Relaxed surfaces of Sm3Pt8Ge3 (C2/m)

Miller indices refer to the conventional cell with roughly a = 16.1 Å, b = 4.4 Å, c = 8.9 Å, beta = 123.1°. A slab's termination, or an adsorbate's site, needn't be the most stable one. Unless it was free, the lattice is the bulk crystal's, which may come from another functional.

A (112) slab with O added as an adsorbate (12 Ge, 1 O, 32 Pt and 12 Sm atoms), relaxed in RPBE with the first 28 atoms held:
57
Lattice="8.441 0 0 2.3247 12.385 0 0 0 24.8769" pbc="T T F"
Ge 2.258 2.384 6.545
Pt 1.62 4.768 7.005
Pt 5.474 6.145 7.026
Pt 2.322 10.67 7.013
Pt 8.174 6.803 7.27
Sm 5.257 11.641 7.3
Sm 2.948 7.784 7.44
Pt 6.163 8.724 7.416
Ge 8.474 9.62 7.364
Pt 0.467 0.978 7.505
Sm 7.202 3.783 7.466
Pt 8.556 12.2 7.697
Pt 4.406 1.97 7.832
Ge 3.973 4.477 7.974
Ge 9.394 5.759 9.221
Pt 4.394 9.449 9.394
Pt 7.239 1.7 9.525
Pt 9.076 8.274 9.604
Pt 7.108 10.308 9.581
Sm 1.844 2.559 9.778
Sm 6.132 6.955 9.815
Ge 4.985 0.614 9.939
Sm 10.366 11.121 9.869
Pt 5.135 3.355 10.237
Pt 4.98 12.012 10.188
Pt 7.822 4.263 10.334
Pt 3.264 5.442 10.262
Ge 2.955 7.937 10.655
Ge 8.111 9.211 11.76
Pt 0.834 0.452 12.054
Pt 3.557 1.358 12.136
Pt 7.764 11.689 12.099
Pt 6.073 5.125 12.211
Ge 3.77 4.093 12.433
Sm 4.869 10.246 12.536
Sm 6.849 2.187 12.598
Sm 9.11 5.971 12.574
Pt 3.913 6.784 12.746
Pt 1.474 3.014 12.793
Pt 1.941 8.824 12.837
Pt 6.592 7.699 12.883
Ge 10.02 11.343 13.203
Ge 4.76 0.218 14.419
Pt 4.427 2.714 14.515
Pt 2.604 4.798 14.66
Pt 4.775 8.463 14.826
Sm 1.465 0.936 14.912
Pt 8.335 3.639 14.886
Ge 2.601 7.368 14.993
Pt 2.853 10.357 15.117
Sm 5.96 5.653 15.227
Sm 7.822 8.976 15.245
Pt 5.536 10.995 15.343
Pt 9.39 12.285 15.455
Pt 8.992 6.187 15.561
Ge 6.516 2.309 15.834
O 7.254 7.136 16.317

A (112) slab (12 Ge, 32 Pt and 12 Sm atoms), relaxed in RPBE with the first 28 atoms held:
56
Lattice="8.441 0 0 2.3247 12.385 0 0 0 24.8769" pbc="T T F"
Ge 2.258 2.384 6.545
Pt 1.62 4.768 7.005
Pt 5.474 6.145 7.026
Pt 2.322 10.67 7.013
Pt 8.174 6.803 7.27
Sm 5.257 11.641 7.3
Sm 2.948 7.784 7.44
Pt 6.163 8.724 7.416
Ge 8.474 9.62 7.364
Pt 0.467 0.978 7.505
Sm 7.202 3.783 7.466
Pt 8.556 12.2 7.697
Pt 4.406 1.97 7.832
Ge 3.973 4.477 7.974
Ge 9.394 5.759 9.221
Pt 4.394 9.449 9.394
Pt 7.239 1.7 9.525
Pt 9.076 8.274 9.604
Pt 7.108 10.308 9.581
Sm 1.844 2.559 9.778
Sm 6.132 6.955 9.815
Ge 4.985 0.614 9.939
Sm 10.366 11.121 9.869
Pt 5.135 3.355 10.237
Pt 4.98 12.012 10.188
Pt 7.822 4.263 10.334
Pt 3.264 5.442 10.262
Ge 2.955 7.937 10.655
Ge 8.051 9.186 11.721
Pt 0.859 0.478 12.047
Pt 3.554 1.384 12.135
Pt 7.745 11.679 12.118
Pt 6.025 5.114 12.188
Ge 3.697 4.129 12.437
Sm 9.086 5.998 12.509
Sm 6.837 2.178 12.599
Sm 4.878 10.171 12.564
Pt 3.898 6.817 12.795
Pt 1.933 8.844 12.777
Pt 1.449 3.035 12.858
Pt 6.618 7.675 12.985
Ge 10.058 11.362 13.16
Ge 4.706 0.258 14.408
Pt 4.277 2.763 14.541
Pt 2.461 4.927 14.684
Sm 1.478 0.954 14.918
Pt 8.219 3.762 14.874
Sm 8.057 9.345 14.94
Ge 2.537 7.506 15.036
Pt 4.852 8.394 14.963
Sm 5.75 5.473 15.075
Pt 2.834 10.307 15.106
Pt 8.684 6.457 15.362
Pt 5.528 10.978 15.357
Pt 9.389 12.345 15.374
Ge 6.43 2.348 15.832
